Relaxed crystal structures

La2Fe2Si2N (C2/m), relaxed in r2SCAN:
{"group": "C2/m", "cell": {"a": 11.2, "b": 3.996, "c": 7.112, "beta": 126.93}, "sites": [["La", "4i", 0.4461, 0, 0.7051], ["Fe", "4i", 0.1885, 0, 0.0807], ["Si", "4i", 0.1819, 0, 0.7401], ["N", "2a", 0, 0, 0]]}

LiMnFeSiN4 (I-4), relaxed in r2SCAN:
{"group": "I-4", "cell": {"a": 4.461, "c": 8.271}, "sites": [["Li", "2a", 0, 0, 0], ["Si", "2b", 0, 0, 0.5], ["Fe", "2c", 0, 0.5, 0.25], ["Mn", "2d", 0, 0.5, 0.75], ["N", "8g", 0.292, 0.2658, 0.1262]]}

Mg2Fe3Si3N8 (P-4), relaxed in r2SCAN:
{"group": "P-4", "cell": {"a": 4.49, "c": 8.468}, "sites": [["Mg", "1a", 0, 0, 0], ["Mg", "1d", 0.5, 0.5, 0.5], ["Fe", "1c", 0.5, 0.5, 0], ["Fe", "2g", 0, 0.5, 0.247], ["Si", "1b", 0, 0, 0.5], ["Si", "2g", 0, 0.5, 0.7412], ["N", "4h", 0.2882, 0.2405, 0.143], ["N", "4h", 0.8025, 0.7532, 0.6217]]}

MgFe3Al2Si2N8 (P-4), relaxed in r2SCAN:
{"group": "P-4", "cell": {"a": 4.443, "c": 8.624}, "sites": [["Mg", "1a", 0, 0, 0], ["Al", "1d", 0.5, 0.5, 0.5], ["Fe", "1c", 0.5, 0.5, 0], ["Fe", "2g", 0, 0.5, 0.2457], ["Al", "1b", 0, 0, 0.5], ["Si", "2g", 0, 0.5, 0.7426], ["N", "4h", 0.283, 0.2359, 0.1416], ["N", "4h", 0.7751, 0.7279, 0.6217]]}

Mg2Fe3Si3N8 (P1), relaxed in r2SCAN:
{"group": "P1", "cell": {"a": 5.345, "b": 6.405, "c": 5.037, "alpha": 90.12, "beta": 90.33, "gamma": 90.34}, "sites": [["Mg", "1a", 0.915, 0.377, 0.487], ["Mg", "1a", 0.5941, 0.8761, 0.9923], ["Fe", "1a", 0.0877, 0.1275, -0.0029], ["Fe", "1a", 0.0885, 0.6234, 0.9902], ["Fe", "1a", 0.4116, 0.1248, 0.5016], ["Si", "1a", 0.9332, 0.8688, 0.501], ["Si", "1a", 0.5787, 0.382, -0.0044], ["Si", "1a", 0.4295, 0.6268, 0.4946], ["N", "1a", 0.0628, 0.0955, 0.3762], ["N", "1a", 0.9535, 0.8744, 0.8465], ["N", "1a", 0.5492, 0.4051, 0.3415], ["N", "1a", 0.4371, 0.5975, 0.8421], ["N", "1a", 0.1152, 0.655, 0.3942], ["N", "1a", 0.8944, 0.3766, 0.9093], ["N", "1a", 0.6147, 0.845, 0.4094], ["N", "1a", 0.4346, 0.1546, 0.888]]}

CaMgFe3Si3N8 (P-4), relaxed in r2SCAN:
{"group": "P-4", "cell": {"a": 4.564, "c": 8.544}, "sites": [["Ca", "1a", 0, 0, 0], ["Mg", "1d", 0.5, 0.5, 0.5], ["Fe", "1c", 0.5, 0.5, 0], ["Fe", "2g", 0, 0.5, 0.2549], ["Si", "1b", 0, 0, 0.5], ["Si", "2g", 0, 0.5, 0.7335], ["N", "4h", 0.306, 0.2584, 0.1569], ["N", "4h", 0.8058, 0.7554, 0.6185]]}

Mg2Fe3Si3N8 (C2), relaxed in r2SCAN:
{"group": "C2", "cell": {"a": 6.368, "b": 8.413, "c": 6.375, "beta": 90}, "sites": [["Mg", "2a", 0, 0.5, 0], ["Mg", "2b", 0, -0.0078, 0.5], ["Fe", "2a", 0, -0.0049, 0], ["Fe", "4c", 0.2424, 0.2466, 0.2408], ["Si", "2b", 0, 0.4985, 0.5], ["Si", "4c", 0.7548, 0.2464, 0.2573], ["N", "4c", 0.9806, 0.1317, 0.2408], ["N", "4c", 0.2368, 0.856, 0.0261], ["N", "4c", 0.47, 0.1251, 0.7175], ["N", "4c", 0.7201, 0.8732, 0.524]]}

LiFe3AlSi3N8 (P-4), relaxed in r2SCAN:
{"group": "P-4", "cell": {"a": 4.411, "c": 8.451}, "sites": [["Li", "1a", 0, 0, 0], ["Al", "1d", 0.5, 0.5, 0.5], ["Fe", "1c", 0.5, 0.5, 0], ["Fe", "2g", 0, 0.5, 0.2363], ["Si", "1b", 0, 0, 0.5], ["Si", "2g", 0, 0.5, 0.7452], ["N", "4h", 0.2856, 0.2391, 0.1438], ["N", "4h", 0.7885, 0.74, 0.6137]]}

LiFe3AlSi3N8 (P-4), relaxed in r2SCAN:
{"group": "P-4", "cell": {"a": 4.429, "c": 8.313}, "sites": [["Al", "1a", 0, 0, 0], ["Li", "1d", 0.5, 0.5, 0.5], ["Fe", "1c", 0.5, 0.5, 0], ["Fe", "2g", 0, 0.5, 0.2561], ["Si", "1b", 0, 0, 0.5], ["Si", "2g", 0, 0.5, 0.7399], ["N", "4h", 0.2715, 0.2226, 0.1319], ["N", "4h", 0.797, 0.7517, 0.6233]]}

Mg2Fe3GeSi2N8 (P-4), relaxed in r2SCAN:
{"group": "P-4", "cell": {"a": 4.513, "c": 8.599}, "sites": [["Mg", "1a", 0, 0, 0], ["Mg", "1d", 0.5, 0.5, 0.5], ["Fe", "1c", 0.5, 0.5, 0], ["Fe", "2g", 0, 0.5, 0.2416], ["Ge", "1b", 0, 0, 0.5], ["Si", "2g", 0, 0.5, 0.7469], ["N", "4h", 0.287, 0.239, 0.1399], ["N", "4h", 0.791, 0.7437, 0.6299]]}

Mg2Fe3GeSi2N8 (P1), relaxed in r2SCAN:
{"group": "P1", "cell": {"a": 5.4, "b": 6.413, "c": 5.097, "alpha": 89.93, "beta": 89.59, "gamma": 89.55}, "sites": [["Mg", "1a", 0.0807, 0.6275, 0.9873], ["Mg", "1a", 0.4179, 0.1308, 0.4808], ["Fe", "1a", 0.0753, 0.1283, 0.9911], ["Fe", "1a", 0.9192, 0.3692, 0.4964], ["Fe", "1a", 0.5909, 0.8919, 0.9795], ["Si", "1a", 0.9211, 0.8756, 0.4937], ["Si", "1a", 0.5813, 0.3832, 0.9861], ["Ge", "1a", 0.4284, 0.631, 0.4892], ["N", "1a", 0.0505, 0.102, 0.3694], ["N", "1a", 0.9203, 0.8898, 0.8344], ["N", "1a", 0.5716, 0.4004, 0.3303], ["N", "1a", 0.4443, 0.61, 0.8554], ["N", "1a", 0.0934, 0.6524, 0.3977], ["N", "1a", 0.8855, 0.3692, 0.8761], ["N", "1a", 0.6139, 0.8602, 0.3809], ["N", "1a", 0.4238, 0.1568, 0.8956]]}
